Relaxed structures from a DFT study of N on O's site in amorphous In2O3

They can include metastable forms and reference structures, such as a clean host or a free molecule. Learned potentials proposed many of the starting structures, and made any amorphous part.

A periodic cell (In72NO107, charge -1), relaxed in HSE06:
180
Lattice="13.4625 0 0 0 13.4625 0 0 0 13.4625" pbc="T T T"
In 5.389 3.241 0.002
O 4.02 8.323 0.081
O 11.69 6.827 0.217
In 0.671 2.922 0.287
O 7.253 7.117 0.269
O 12.425 9.496 0.304
O 9.485 4.641 0.467
O 3.058 11.173 0.485
In 6.969 13.412 0.468
O 1.062 7.13 0.689
In 12.452 0.099 0.809
In 5.316 6.669 0.828
In 4.902 10.305 0.755
O 5.401 1.258 0.875
O 10.939 1.664 0.927
In 8.334 10.648 0.851
O 12.596 4.149 0.961
O 8.226 1.596 1.072
O 0.275 11.892 1.095
In 10.792 8.357 1.257
O 6.604 4.178 1.411
O 2.438 3.297 1.529
O 2.961 0.288 1.596
In 8.16 5.813 1.598
O 3.411 6.202 1.62
O 5.79 12.007 1.697
In 12.914 6.04 1.774
In 2.613 8.194 1.883
O 8.399 12.409 1.896
O 0.054 1.69 1.972
In 9.728 0.454 2.248
In 2.103 11.837 2.259
In 12.88 10.154 2.351
In 11.765 2.883 2.514
O 9.613 7.142 2.528
O 1.48 9.825 2.545
In 7.833 2.911 2.64
O 4.603 9.17 2.56
In 4.753 0.178 2.748
O 10.672 9.998 2.687
O 6.256 6.473 2.774
O 12.643 7.963 2.834
O 7.722 9.815 2.774
In 1.957 1.707 2.908
O 11.497 13.019 2.871
In 2.761 4.767 2.961
O 0.907 5.681 3.236
O 9.778 2.209 3.43
O 8.344 4.822 3.538
O 11.861 4.795 3.52
In 6.34 8.38 3.531
In 7.121 11.666 3.695
O 3.649 11.76 3.719
O 1.321 13.286 3.653
O 6.44 0.162 3.878
O 6.316 2.919 3.992
O 2.591 7.932 4.09
In 9.56 8.631 4.086
O 3.604 1.241 4.311
O 12.859 11.168 4.324
O 1.855 3.333 4.376
In 6.293 4.97 4.375
In 10.104 5.466 4.361
In 0.53 7.642 4.372
In 10.725 11.539 4.392
In 12.956 0.047 4.495
O 12.455 2.152 4.494
O 4.166 4.983 4.474
In 3.849 9.755 4.554
O 8.823 12.328 4.745
In 0.098 4.395 4.828
O 7.801 7.962 4.956
O 5.863 10.589 5.157
In 2.818 12.915 5.231
O 10.647 7.155 5.302
O 5.046 8.01 5.299
In 6.574 1.505 5.454
O 10.283 9.905 5.59
In 10.702 1.959 5.667
In 3.434 6.592 5.651
O 1.122 6.194 5.785
O 11.316 13.223 5.801
In 3.238 2.954 5.912
O 10.292 4.078 6.001
O 2.42 10.332 6.015
O 13.245 8.679 6.107
O 8.613 1.724 6.181
In 0.301 10.743 6.2
O 0.965 12.781 6.252
O 6.849 4.522 6.399
In 6.738 8.783 6.525
O 5.022 2.236 6.732
O 13.078 4.061 6.744
In 8.716 12.963 6.745
In 11.173 8.498 6.802
O 6.642 13.367 6.887
O 3.909 12.785 7.027
O 3.765 4.82 7.123
O 1.934 1.901 7.166
In 8.59 3.787 7.224
In 5.743 11.476 7.239
O 2.929 7.506 7.447
O 7.615 10.516 7.423
In 11.49 4.997 7.64
In 0.698 7.207 7.604
O 11.555 1.744 7.702
In 2.89 9.629 7.936
O 4.942 9.644 7.905
In 5.494 3.96 7.994
O 12.722 11.09 8.013
In 0.126 2.509 8.081
O 12.099 6.969 8.084
In 11.687 13.025 8.081
In 2.001 13.343 8.061
O 9.56 5.439 8.229
O 6.931 7.605 8.185
In 5.18 0.647 8.306
N 9.686 12.54 8.484
O 10.107 8.753 8.598
O 1.159 8.87 8.802
O 0.14 0.334 8.89
O 8.931 2.69 8.939
O 1.177 5.63 8.924
In 3.164 5.968 8.907
In 9.116 10.565 8.999
O 2.249 11.401 9.108
O 5.856 2.259 9.309
O 12.232 3.888 9.297
In 8.207 6.474 9.34
O 6.904 4.782 9.356
O 5.629 12.241 9.38
O 3.404 0.68 9.5
In 5.812 8.651 9.616
In 10.771 2.472 9.798
In 0.265 10.414 9.8
O 4.089 4.34 9.873
O 1.094 2.706 10.05
In 11.26 7.631 9.959
O 4.301 7.202 10.167
In 3.127 2.558 10.431
In 7.511 2.718 10.405
O 7.539 9.743 10.415
In 0.299 4.736 10.545
In 3.764 12.091 10.455
O 11.408 0.677 10.561
In 0.039 0.43 10.944
O 6.836 7.125 10.905
O 4.547 10.013 10.862
O 10.039 11.105 10.87
In 5.627 5.395 11.014
O 12.334 9.085 10.959
O 9.579 6.946 11.086
O 12.413 6.252 11.184
O 13.193 11.771 11.343
In 6.512 11.297 11.354
In 9.78 13.075 11.462
O 8.702 1.435 11.621
O 10.539 3.619 11.587
O 1.849 6.915 11.563
In 3.226 8.498 11.55
O 1.449 9.591 11.762
O 2.274 12.953 11.767
O 6.69 3.765 11.944
In 8.001 8.312 12.149
O 5.1 12.599 12.177
O 3.832 2.28 12.33
O 1.316 4.26 12.325
In 11.445 10.626 12.274
In 10.724 5.506 12.384
In 0.042 7.904 12.395
O 7.984 12.273 12.543
O 0.151 1.146 12.815
In 1.31 11.366 12.773
O 4.552 5.28 12.855
In 3.695 0.361 13.118
In 9.525 2.669 13.144
In 2.46 5.742 13.155
O 6.677 9.938 13.154
O 10.959 12.48 13.204
O 9.524 9.298 13.294
